Relaxed structures: amorphous SiO2/HfO2 with an oxide layer of 75% Tb and 25% W

Each slab has the added oxide between SiO2 below and HfO2 above. Learned potentials melted, quenched and relaxed it. DFT then relaxed only its middle, for up to 12 steps.

A slab (Hf24O111Si24Tb6W2), relaxed in r2SCAN:
167
Lattice="10.5 0 0 0 10.5 0 0 0 30" pbc="T T F"
O 2.17 0.05 5.425
O 9.89 1.242 5.385
O 4.675 0.869 5.451
O 7.197 1.579 5.628
O 4.207 8.718 5.787
O 5.341 3.475 5.906
Si 0.76 0.581 6.078
Si 3.661 10.243 6.055
Si 5.706 1.906 6.17
O 4.379 6.017 6.165
O 2.787 3.875 6.267
Si 8.631 1.666 6.378
Si 4.265 4.461 6.619
Si 4.683 7.5 6.777
O 0.191 9.733 6.785
O 0.354 4.46 6.935
O 1.183 1.843 7.003
O 8.65 3.185 6.967
O 6.298 7.531 7.039
Si 1.56 3.396 7.214
O 8.454 5.859 7.342
O 8.646 0.603 7.62
Si 9.352 4.511 7.571
O 3.704 10.429 7.68
O 5.608 1.663 7.787
Si 7.62 7.162 7.926
O 8.622 8.437 7.923
Si 9.533 9.768 7.927
O 3.813 7.754 8.133
O 4.452 4.374 8.244
Si 4.726 0.668 8.71
O 2.054 3.38 8.76
O 9.582 4.357 9.167
Si 3.26 4.3 9.346
O 10.375 9.926 9.29
O 7.114 6.781 9.401
O 5.855 10.261 9.443
O 2.746 5.804 9.569
Si 3.434 7.267 9.617
O 3.816 1.258 9.944
O 0.039 6.466 10.231
O 2.208 8.19 10.187
Si 10.024 4.953 10.601
O 4.733 7.217 10.6
O 8.147 9.735 10.56
Si 6.82 0.15 10.711
O 3.768 3.706 10.742
Si 6.259 6.527 10.752
Si 9.727 10.004 10.754
O 7.135 1.699 10.978
Si 0.97 7.53 11.007
O 6.158 4.983 11.145
Si 3.601 2.191 11.258
O 0.67 4.033 11.278
O 10.396 8.661 11.578
O 10.097 0.693 11.704
O 8.868 5.04 11.748
O 6.899 7.409 11.956
O 5.989 10.053 12.017
O 2.204 2.112 12.073
Tb 7.219 3.486 12.209
O 1.571 6.806 12.276
O 4.755 1.9 12.38
Si 1.294 3.363 12.622
Si 5.32 0.558 13.118
Tb 8.599 6.836 13.268
O 2.183 4.503 13.373
Tb 5.317 7.839 13.54
Si 2.139 6.115 13.633
Tb 10.431 10.146 13.577
O 0.208 2.79 13.67
O 4.306 10.036 13.828
O 3.557 6.741 13.989
O 6.451 1.054 14.145
O 6.721 6.005 14.101
O 8.613 8.927 14.068
O 8.307 3.574 14.47
O 9.118 1.026 14.623
O 0.866 6.461 14.602
O 1.723 9.868 14.581
Si 9.577 2.587 14.861
O 3.356 2.011 15.106
Hf 7.546 10.273 15.214
O 9.051 6.122 15.541
O 6.089 8.809 15.516
Hf 3.18 10.454 15.563
Hf 7.302 5.106 15.768
O 4.81 4.338 15.919
Si 0.041 6.67 16
O 10.229 2.613 16.327
O 0.012 8.221 16.416
W 3.921 2.957 16.546
O 3.399 8.728 16.712
O 4.996 1.434 16.926
O 7.718 0.613 16.969
O 7.082 3.616 17.119
O 6.552 6.426 17.091
O 2.001 0.535 17.152
O 2.304 3.37 17.215
O 0.737 5.813 17.17
Hf 5.208 8.105 17.273
Tb 1.302 9.007 17.897
Hf 6.678 1.875 18.021
Hf 0.851 1.989 17.963
O 5.452 9.643 18.459
O 4.625 3.276 18.554
O 10.368 0.141 18.73
O 4.532 6.781 18.675
Tb 6.006 5.022 18.804
O 10.31 3.651 18.914
O 9.437 6.926 18.937
Hf 0.696 5.568 19.111
O 1.792 7.378 19.446
O 2.05 2.129 19.617
O 7.307 3.207 19.573
O 7.355 0.613 19.709
O 2.349 4.918 20.029
Hf 3.515 3.149 20.288
O 7.511 8.604 20.319
Hf 5.641 10.149 20.316
Hf 9.127 10.366 20.253
Hf 9.001 3.458 20.406
O 7.393 5.819 20.377
Hf 3.501 6.728 20.358
W 8.578 7.137 20.483
O 4.801 1.459 20.786
O 4.72 5.059 20.829
O 9.762 1.657 20.889
O 9.932 5.322 20.871
O 4.675 8.484 20.907
O 9.969 8.561 20.917
O 3.493 3.344 22.516
O 8.744 3.338 22.512
O 8.737 6.848 22.513
O 3.486 6.853 22.52
O 8.734 10.348 22.511
O 3.483 10.351 22.517
O 0.771 3.345 22.704
O 6.02 3.346 22.704
O 0.764 6.848 22.712
O 6.012 6.849 22.714
O 0.762 10.349 22.711
O 6.011 10.347 22.713
Hf 4.899 1.598 23
Hf 10.149 1.597 22.997
Hf 4.903 5.095 23.001
Hf 10.155 5.093 22.995
Hf 4.897 8.599 23.005
Hf 10.148 8.598 22.997
Hf 2.236 3.346 24.099
Hf 7.488 3.343 24.096
Hf 2.235 6.848 24.102
Hf 7.487 6.846 24.098
Hf 2.232 10.349 24.101
Hf 7.484 10.346 24.098
O 1.085 1.601 24.526
O 3.527 1.598 24.474
O 6.337 1.599 24.525
O 8.777 1.593 24.47
O 1.091 5.095 24.525
O 3.531 5.097 24.47
O 6.343 5.094 24.525
O 8.782 5.092 24.464
O 1.085 8.598 24.525
O 3.526 8.603 24.477
O 6.338 8.597 24.528
O 8.778 8.598 24.468

A slab (Hf24O111Si24Tb6W2), relaxed in r2SCAN:
167
Lattice="10.5 0 0 0 10.5 0 0 0 30" pbc="T T F"
O 2.688 8.373 5.4
O 5.634 8.903 5.439
O 8.114 7.74 5.497
O 8.917 5.226 5.732
O 0.233 7.231 5.721
O 9.83 2.774 5.944
O 7.098 3.295 6.148
O 2.514 5.866 6.07
Si 4.132 8.754 6.102
O 1.936 1.716 6.22
Si 9.237 6.753 6.16
Si 1.753 7.309 6.247
Si 7.04 8.724 6.244
O 4.581 2.198 6.409
Si 8.638 3.799 6.445
O 4.945 4.82 6.39
O 7.721 10.191 6.463
O 3.812 10.216 6.71
O 10.269 0.332 6.816
Si 0.407 1.832 6.771
Si 5.612 3.394 6.813
Si 3.354 1.25 6.921
Si 3.883 5.871 6.965
O 4.424 7.41 6.99
Si 8.854 0.055 7.575
O 9.16 6.843 7.783
O 6.888 8.104 7.765
O 1.863 7.658 7.867
O 8.757 3.938 8.072
O 0.353 2.418 8.31
O 8.46 1.379 8.425
O 5.71 3.415 8.418
O 3.043 1.366 8.489
O 3.432 5.638 8.52
Si 8.254 7.881 8.637
O 9.001 9.326 8.62
Si 9.342 2.672 8.903
Si 2.546 6.866 9.145
O 5.392 0.25 9.357
Si 4.063 1.031 9.729
O 1.212 6.416 9.93
Si 6.033 3.306 9.976
O 7.843 7.309 10.1
O 3.376 7.941 10.068
O 6.769 4.779 10.225
O 4.479 2.559 10.429
O 7.045 2.193 10.46
O 9.513 2.828 10.47
O 3.221 0.124 10.801
Tb 6.942 0.112 10.824
O 9.421 5.392 10.84
Si 7.852 5.836 10.897
Si 0.521 5.673 11.197
Si 3.254 9.037 11.298
O 1.537 4.477 11.514
Si 8.9 2.644 11.956
O 1.847 8.822 12.021
O 8.769 0.991 12.14
Tb 3.244 3.452 12.192
O 4.47 8.811 12.346
O 7.298 5.953 12.427
O 9.813 9.148 12.415
O 5.123 4.367 12.537
O 0.408 6.685 12.463
O 5.87 0.425 12.577
O 7.655 3.423 12.556
O 10.114 3.094 12.927
Si 0.626 8.225 12.887
Si 6.627 4.574 13.056
Si 9.543 0.016 13.222
Si 5.253 9.748 13.502
O 0.427 0.762 13.7
Si 0.547 2.393 14.025
O 2.088 2.895 13.965
O 6.549 8.868 14.068
O 0.766 8.392 14.453
O 8.684 10.345 14.564
O 6.653 4.384 14.664
O 4.329 10.184 14.732
O 8.513 7.161 15.243
O 0.087 2.56 15.545
W 7.834 8.758 15.486
O 4.261 3.946 15.9
Tb 2.082 3.626 16.285
Tb 0.206 7.378 16.303
Tb 0.196 0.344 16.356
W 5.983 3.983 16.365
O 9.257 9.168 16.646
O 6.682 2.363 16.725
O 1.33 5.574 16.849
O 6.615 8.86 16.774
Tb 3.652 10.396 16.802
O 2.132 1.523 16.936
O 6.699 5.504 16.968
O 1.668 9.188 16.951
O 5.313 0.188 18.425
O 5.465 3.829 18.425
O 0.184 0.375 18.572
O 2.781 3.749 18.585
O 0.224 7.312 18.591
O 7.899 0.293 18.731
O 0.327 3.644 18.654
O 7.971 3.755 18.83
O 2.729 7.27 18.816
O 5.505 7.271 18.755
O 8.008 7.28 18.759
O 2.745 0.163 18.943
Hf 6.782 2.028 18.906
Hf 1.459 5.525 18.937
Hf 6.71 8.978 18.953
Hf 1.499 1.982 19.098
Hf 6.754 5.591 19.058
Hf 1.506 8.958 19.074
Hf 9.325 0.275 20.219
Hf 9.422 3.735 20.223
Hf 4.126 3.784 20.157
Hf 9.371 7.284 20.228
Hf 4.217 0.25 20.283
O 5.311 2.035 20.304
Hf 4.143 7.247 20.252
O 0.011 5.522 20.367
O 0.014 9.055 20.44
O 0.041 1.964 20.533
O 5.288 5.441 20.471
O 5.323 9.061 20.467
O 2.763 5.442 20.631
O 8.004 1.988 20.658
O 2.794 2.073 20.677
O 8.031 5.547 20.701
O 2.793 8.96 20.734
O 7.998 9.027 20.654
O 3.924 0.255 22.358
O 9.173 0.257 22.357
O 3.919 3.765 22.356
O 9.17 3.757 22.358
O 3.925 7.257 22.356
O 9.174 7.26 22.355
O 6.647 0.258 22.549
O 1.4 7.26 22.547
O 1.397 0.259 22.553
O 1.394 3.758 22.553
O 6.644 3.759 22.552
O 6.649 7.26 22.555
Hf 2.51 2.009 22.842
Hf 7.761 2.009 22.842
Hf 2.513 5.51 22.84
Hf 7.761 5.509 22.841
Hf 2.516 9.01 22.841
Hf 7.766 9.009 22.843
Hf 5.181 0.257 23.94
Hf 10.428 0.256 23.941
Hf 5.173 3.759 23.939
Hf 10.424 3.757 23.942
Hf 5.178 7.258 23.941
Hf 10.431 7.258 23.937
O 3.884 2.014 24.311
O 9.133 2.009 24.314
O 3.881 5.512 24.316
O 9.134 5.512 24.312
O 3.889 9.008 24.316
O 9.14 9.01 24.315
O 1.074 2.007 24.369
O 6.324 2.007 24.365
O 1.075 5.509 24.363
O 6.323 5.507 24.366
O 1.081 9.007 24.364
O 6.33 9.01 24.367

A slab (Hf24O111Si24Tb6W2), relaxed in r2SCAN:
167
Lattice="10.5 0 0 0 10.5 0 0 0 30" pbc="T T F"
O 8.064 9.692 5.33
O 6.904 7.275 5.572
O 8.141 2.042 5.771
O 1.685 6.778 5.841
O 9.667 7.594 5.846
O 1.143 9.414 5.835
O 4.306 6.373 5.968
Si 8.178 8.204 6.035
O 1.596 1.596 6.149
O 2.412 4.269 6.209
Si 8.206 0.493 6.325
Si 0.683 7.931 6.369
O 10.346 3.455 6.524
Si 2.838 5.842 6.495
Si 5.647 7.048 6.624
Si 0.858 0.258 6.717
O 9.749 0.4 6.839
Si 1.409 3.101 6.782
Si 8.802 3.103 6.848
O 8.108 4.556 7.023
O 6.993 0.261 7.42
O 5.395 8.51 7.353
O 7.948 8.412 7.656
O 6.148 6.028 7.772
O 0.767 7.976 8
O 2.857 6.079 8.089
Si 6.639 9.309 8.088
O 8.52 2.298 8.245
O 1.36 10.481 8.24
Si 7.375 5.182 8.34
O 1.627 2.932 8.369
Si 0.899 9.18 9.09
Si 3.933 5.684 9.181
O 6.852 3.969 9.274
O 8.353 6.098 9.305
O 3.939 4.134 9.393
Si 2.579 3.183 9.632
O 6.305 8.921 9.646
Si 8.108 2.946 9.681
O 4.692 6.779 9.932
O 10.052 9.565 9.926
O 9.509 3.675 10.025
O 3.192 1.783 10.077
O 2.116 8.858 10.081
O 1.672 4.108 10.563
O 7.636 1.974 10.809
Si 5.49 8.013 10.754
Si 8.824 6.236 10.908
Si 0.134 4.038 11.144
O 5.361 0.85 11.262
O 8.922 7.779 11.338
O 10.302 5.635 11.38
O 4.325 8.869 11.377
Si 9.269 9.381 11.382
Si 3.867 1.352 11.505
O 7.776 10.067 11.542
Si 2.735 9.054 11.578
O 7.779 5.306 11.725
Si 6.917 0.941 11.841
O 6.198 7.218 11.938
O 2.784 0.186 12.024
O 0.131 2.965 12.288
O 3.595 2.597 12.488
O 5.34 4.682 12.612
O 2.014 8.119 12.584
O 10.135 9.992 12.595
Si 6.549 5.772 12.708
Tb 1.092 1.361 13.3
O 6.839 1.372 13.343
Si 4.027 3.992 13.383
O 2.824 5.019 13.353
Tb 1.247 6.475 13.799
O 7.073 5.969 14.188
O 9.855 7.568 14.337
O 9.826 1.44 14.564
O 4.437 3.328 14.795
Tb 9.113 9.728 14.78
O 1.422 2.817 14.879
O 10.312 4.915 14.861
Tb 6.454 2.214 15.37
W 10.03 3.122 15.413
O 8.24 3.466 15.426
Hf 8.634 6.472 15.413
O 2.169 7.798 15.365
O 2.51 0.227 15.701
O 7.555 0.401 15.906
O 7.855 8.267 15.885
W 1.929 9.175 16.44
Tb 3.02 2.461 16.469
O 0.139 9.389 16.57
O 5.065 2.084 17.11
O 10.311 2.639 17.07
O 9.209 5.971 17.207
O 5.167 9.087 17.164
Hf 7.008 9.576 17.277
O 2.613 8.68 17.991
O 3.029 3.297 18.492
O 7.824 8.29 18.62
O 8.596 0.571 18.77
O 6.048 0.284 18.94
O 3.493 0.507 18.936
O 8.502 3.789 18.896
O 0.755 0.592 18.976
O 0.555 3.974 19.048
Hf 9.807 5.547 19.017
O 0.459 7.271 19.018
Hf 4.671 2.18 19.144
Hf 4.574 9.268 19.099
Tb 9.913 9.263 19.092
O 5.518 4.293 19.171
O 5.306 7.167 19.179
Hf 9.872 2.19 19.251
Si 4.896 5.708 19.756
O 3.302 5.694 20.122
Hf 2.054 3.856 20.375
O 8.338 5.887 20.367
Hf 7.391 0.448 20.503
Hf 2.096 0.458 20.468
Hf 7.291 3.928 20.465
Hf 1.814 7.433 20.512
Hf 7.207 7.641 20.45
O 3.15 8.996 20.528
O 3.267 2.225 20.765
O 5.999 2.229 20.792
O 8.511 2.189 20.806
O 8.46 9.227 20.847
O 0.714 2.218 20.915
O 0.717 9.178 20.934
O 5.862 9.206 20.89
O 0.797 5.646 20.979
O 5.911 5.721 21.051
O 1.853 0.45 22.605
O 7.103 0.456 22.612
O 1.853 3.957 22.605
O 7.109 3.954 22.614
O 7.109 7.447 22.61
O 1.858 7.453 22.605
O 4.577 0.456 22.807
O 9.823 0.453 22.797
O 4.579 3.953 22.799
O 9.829 3.957 22.81
O 4.581 7.453 22.807
O 9.83 7.456 22.802
Hf 0.439 2.203 23.085
Hf 5.694 2.205 23.096
Hf 0.444 5.707 23.091
Hf 5.696 5.702 23.093
Hf 0.443 9.207 23.087
Hf 5.692 9.204 23.093
Hf 3.103 0.453 24.192
Hf 8.357 0.452 24.194
Hf 3.106 3.953 24.189
Hf 8.357 3.954 24.2
Hf 3.106 7.452 24.193
Hf 8.359 7.453 24.195
O 1.807 2.203 24.558
O 4.248 2.208 24.617
O 7.06 2.207 24.573
O 9.502 2.199 24.613
O 1.808 5.708 24.568
O 4.25 5.699 24.612
O 7.06 5.703 24.571
O 9.504 5.708 24.618
O 1.81 9.205 24.562
O 4.251 9.202 24.618
O 7.062 9.203 24.564
O 9.504 9.206 24.615

A slab (Hf24O111Si24Tb6W2), relaxed in r2SCAN:
167
Lattice="10.5 0 0 0 10.5 0 0 0 30" pbc="T T F"
O 3.106 8.949 5.335
O 0.48 10.253 5.364
O 5.95 8.423 5.486
O 4.925 0.256 5.815
O 8.492 9.428 5.922
Si 4.584 9.181 6.013
O 8.967 1.576 6.064
Si 1.683 9.349 6.058
Si 9.61 0.079 6.242
O 7.892 6.78 6.161
Si 7.364 8.308 6.33
O 0.907 7.991 6.451
O 6.48 2.259 6.578
O 8.209 4.13 6.754
O 10.202 5.732 6.873
Si 5.309 1.259 7.019
Si 8.014 2.541 6.986
Si 8.597 5.654 7.105
O 3.987 2.076 7.388
O 2.145 10.183 7.37
Si 0.682 6.831 7.529
O 4.511 8.769 7.607
O 10.131 0.107 7.8
O 2.105 6.207 7.901
O 7.072 8.589 7.913
O 5.833 0.377 8.282
O 1.533 2.036 8.348
Si 1.116 0.447 8.363
O 8.243 2.182 8.558
Si 3.064 2.583 8.586
Si 5.747 9.278 8.552
O 3.358 4.165 8.653
O 8.265 6.064 8.655
O 0.012 7.313 8.934
Si 2.675 5.5 9.221
O 3.939 6.562 9.557
Si 9.206 6.833 9.772
O 1.235 10.4 9.821
O 3.537 1.825 9.95
O 5.311 8.802 10.048
Si 8.16 1.695 10.089
O 8.818 0.216 10.325
O 8.543 8.154 10.443
O 1.977 5.323 10.642
Si 4.103 7.799 10.572
O 6.743 1.832 10.79
O 9.214 2.713 10.805
O 2.683 8.531 10.913
O 1.303 2.506 11.149
O 9.554 5.994 11.145
Si 1.672 9.756 11.204
Si 9.111 9.456 11.27
Si 2.791 1.948 11.39
O 7.434 4.804 11.808
O 0.186 9.274 11.754
Si 10.393 2.551 11.882
O 2.546 0.419 11.985
O 4.559 7.167 12.001
O 3.628 3.095 12.166
Tb 5.916 3.063 12.296
Si 9.003 4.947 12.264
O 10.279 4.001 12.608
Tb 2.993 5.347 12.618
O 8.102 9.478 12.553
Tb 6.501 6.625 12.795
O 10.167 1.374 12.94
O 5.195 5.046 13.381
O 8.679 5.224 13.929
O 1.756 7.183 13.908
O 7.181 3.006 14.084
Si 7.959 9.412 14.17
O 4.779 2.092 14.331
O 7.498 7.868 14.454
O 1.598 9.947 14.498
O 6.681 10.371 14.633
O 2.793 4.639 14.71
Hf 0.059 1.034 14.872
O 1.716 2.171 14.928
Si 8.337 3.812 14.856
O 9.259 9.939 14.908
W 2.097 8.39 15.125
O 9.457 2.776 15.421
Tb 5.181 4.276 15.415
O 3.943 8.262 15.365
W 5.569 1.052 15.53
Si 2.211 3.489 15.678
O 7.538 4.573 16.084
O 5.476 6.338 16.203
O 4.325 0.2 16.35
Tb 7.762 6.845 16.503
O 3.582 3.301 16.638
O 1.089 8.21 16.597
O 6.241 2.21 16.729
Si 4.865 7.764 16.685
O 1.124 3.854 16.847
O 0.191 0.661 17.002
O 6.254 8.496 17.151
O 8.753 8.437 17.571
Hf 0.207 2.416 17.906
O 3.816 7.864 17.878
Tb 7.289 3.793 18.217
Hf 10.485 9.178 18.209
O 8.797 2.377 18.541
O 8.386 5.686 18.475
Hf 3.197 3.783 18.57
O 5.163 4.572 18.633
O 2.086 2.103 18.707
O 2.082 5.321 18.852
Hf 7.285 9.303 18.892
O 1.722 10.025 19.078
O 5.374 10.198 19.112
O 9.004 10.371 19.076
Hf 3.52 9.211 19.315
O 0.115 7.633 19.571
O 0.139 2.435 20.097
O 7.532 7.929 20.135
O 4.106 2.737 20.202
O 6.715 2.688 20.229
Hf 8.825 6.404 20.291
Hf 8.887 1.379 20.435
Hf 1.726 6.41 20.436
Hf 1.663 1.114 20.491
Hf 5.394 1.162 20.544
Hf 5.341 4.433 20.612
O 3.043 7.898 20.55
O 3.546 0.178 20.941
O 7.172 0.158 20.917
O 7.167 5.229 20.943
O 3.546 5.198 21.018
O 0.003 5.423 21.014
O 0.012 0.15 21.064
O 1.814 1.314 22.632
O 5.315 1.314 22.636
O 8.815 1.315 22.635
O 1.816 6.566 22.641
O 5.315 6.562 22.638
O 8.819 6.566 22.638
O 1.819 4.039 22.83
O 5.317 4.035 22.832
O 8.818 4.039 22.835
O 1.818 9.287 22.833
O 5.319 9.285 22.83
O 8.817 9.287 22.832
Hf 0.068 5.154 23.123
Hf 3.568 5.153 23.121
Hf 7.068 5.151 23.12
Hf 0.067 10.402 23.116
Hf 3.569 10.4 23.115
Hf 7.069 10.402 23.119
Hf 1.818 2.564 24.218
Hf 5.317 2.563 24.221
Hf 8.818 2.564 24.221
Hf 1.817 7.816 24.226
Hf 5.317 7.815 24.222
Hf 8.817 7.815 24.223
O 0.067 1.269 24.588
O 3.567 1.268 24.586
O 7.068 1.268 24.593
O 0.07 3.709 24.645
O 3.567 3.71 24.646
O 7.066 3.709 24.647
O 0.067 6.52 24.597
O 3.569 6.519 24.594
O 7.068 6.519 24.591
O 0.067 8.963 24.645
O 3.569 8.961 24.646
O 7.066 8.96 24.646

A slab (Hf24O111Si24Tb6W2), relaxed in r2SCAN:
167
Lattice="10.5 0 0 0 10.5 0 0 0 30" pbc="T T F"
O 5.563 3.87 5.411
O 8.309 4.967 5.426
O 2.836 3.386 5.646
O 0.028 6.51 5.685
O 0.514 9.245 5.801
O 0.252 3.848 5.909
O 1.137 1.319 6.103
Si 7.028 4.199 6.113
Si 9.777 5.136 6.147
O 6.629 0.207 6.306
O 9.182 0.542 6.325
O 7.637 2.713 6.322
Si 4.324 3.213 6.287
O 4.456 1.588 6.416
Si 1.472 2.885 6.382
Si 0.607 7.782 6.515
O 4.326 9.26 6.465
Si 0.201 0.11 6.636
Si 7.81 1.194 6.821
O 2.194 7.564 6.833
Si 5.103 0.162 6.858
O 6.644 5.121 7.408
Si 3.623 8.075 7.404
O 4.559 6.758 7.617
O 4.365 4.037 7.71
O 9.522 5.233 7.734
O 10.154 7.907 7.838
O 1.792 2.909 7.973
Si 5.218 5.362 8.176
O 0.399 10.289 8.258
O 7.838 1.337 8.423
O 5.194 0.178 8.465
O 3.38 8.829 8.829
Si 10.381 8.952 9.07
Si 9.538 5.475 9.312
O 10.187 1.908 9.429
Si 0.898 2.982 9.352
Si 4.564 9.669 9.58
O 0.018 4.283 9.733
Si 8.623 1.702 9.812
O 5.153 5.435 9.759
O 7.975 5.377 9.757
O 8.963 9.175 9.792
O 1.079 8.469 10.09
O 5.46 8.473 10.232
O 10.028 6.635 10.32
O 1.996 3.035 10.536
O 7.846 2.952 10.529
O 1.98 5.795 10.645
O 4.163 0.186 10.766
Si 7.707 4.452 11.031
Si 0.97 7.078 10.961
O 8.634 0.774 11.154
Si 4.906 5.4 11.338
Si 8.606 9.633 11.33
Si 2.195 4.367 11.454
O 7.07 9.415 11.745
O 3.773 4.402 11.85
O 6.326 4.754 11.845
Si 5.836 8.306 11.841
O 4.632 6.877 11.975
O 8.721 4.934 12.223
Si 4.582 0.364 12.325
O 9.621 9.082 12.391
O 1.252 7.297 12.53
O 5.793 1.26 12.765
O 1.371 4.212 12.823
O 6.825 7.286 12.769
O 4.756 9.214 12.796
O 3.224 0.883 13.028
W 7.805 5.954 13.524
Tb 3.068 7.684 13.55
Tb 7.734 1.698 13.67
O 9.31 3.174 14.036
O 1.837 9.428 14.127
Si 2.51 0.384 14.367
Hf 0.608 3.391 14.428
O 8.983 6.852 14.438
Tb 10.164 8.861 14.492
O 6.85 5.071 14.629
O 8.866 0.129 14.654
O 1.38 1.536 14.718
O 3.017 6.705 15.571
O 3.447 0.238 15.667
O 7.158 1.903 15.752
O 1.16 4.656 15.882
O 0.324 7.169 16.079
Hf 8.611 0.661 16.573
Tb 5.272 1.138 16.695
W 1.678 6.273 16.68
O 10.433 9.861 16.697
O 6.926 10.073 16.85
Tb 1.603 1.225 17.027
O 10.07 2.223 17.053
O 3.479 2.486 17.112
O 1.858 7.781 17.998
O 1.876 5.194 18.322
O 9.092 5.055 18.442
O 4.789 4.97 18.541
O 8.842 7.762 18.479
O 4.757 10.299 18.528
O 4.963 7.662 18.605
Tb 6.871 8.764 18.63
O 8.828 10.396 18.588
Hf 10.409 8.971 18.652
Hf 10.071 3.389 18.79
Hf 3.509 3.486 18.821
O 1.735 10.303 18.758
O 5.525 2.442 18.857
O 1.52 2.606 18.852
O 8.153 2.563 18.976
Hf 3.376 8.756 19.029
Si 6.787 3.048 19.728
Hf 8.867 6.268 19.943
Hf 5.106 6.129 20.055
O 6.968 6.965 20.143
O 0.178 7.328 20.085
Hf 5.062 0.769 20.286
Hf 8.585 0.823 20.322
Hf 1.554 1.067 20.331
O 3.424 1.964 20.323
Hf 1.664 5.976 20.272
O 10.218 2.017 20.404
O 3.261 7.24 20.386
O 6.727 4.455 20.495
O 10.459 4.709 20.601
O 6.837 9.928 20.558
O 10.345 9.964 20.602
O 3.286 4.64 20.674
O 3.427 9.912 20.724
O 6.801 1.901 20.89
O 1.605 0.52 22.322
O 5.11 0.518 22.321
O 8.608 0.522 22.322
O 1.614 5.771 22.335
O 5.113 5.77 22.335
O 8.615 5.775 22.341
O 1.609 3.244 22.526
O 5.112 3.243 22.524
O 8.611 3.247 22.53
O 1.613 8.491 22.519
O 5.111 8.489 22.52
O 8.612 8.494 22.527
Hf 3.361 4.359 22.815
Hf 6.861 4.361 22.82
Hf 10.362 4.362 22.823
Hf 3.362 9.607 22.802
Hf 6.861 9.607 22.805
Hf 10.363 9.609 22.803
Hf 1.608 1.769 23.91
Hf 5.109 1.769 23.909
Hf 8.608 1.769 23.911
Hf 1.615 7.024 23.917
Hf 5.112 7.023 23.918
Hf 8.614 7.026 23.924
O 3.36 0.476 24.273
O 6.858 0.474 24.278
O 10.357 0.474 24.279
O 3.359 2.917 24.339
O 6.858 2.916 24.343
O 10.359 2.916 24.344
O 3.365 5.728 24.29
O 6.862 5.728 24.295
O 10.37 5.728 24.299
O 3.363 8.172 24.338
O 6.861 8.171 24.339
O 10.366 8.172 24.337
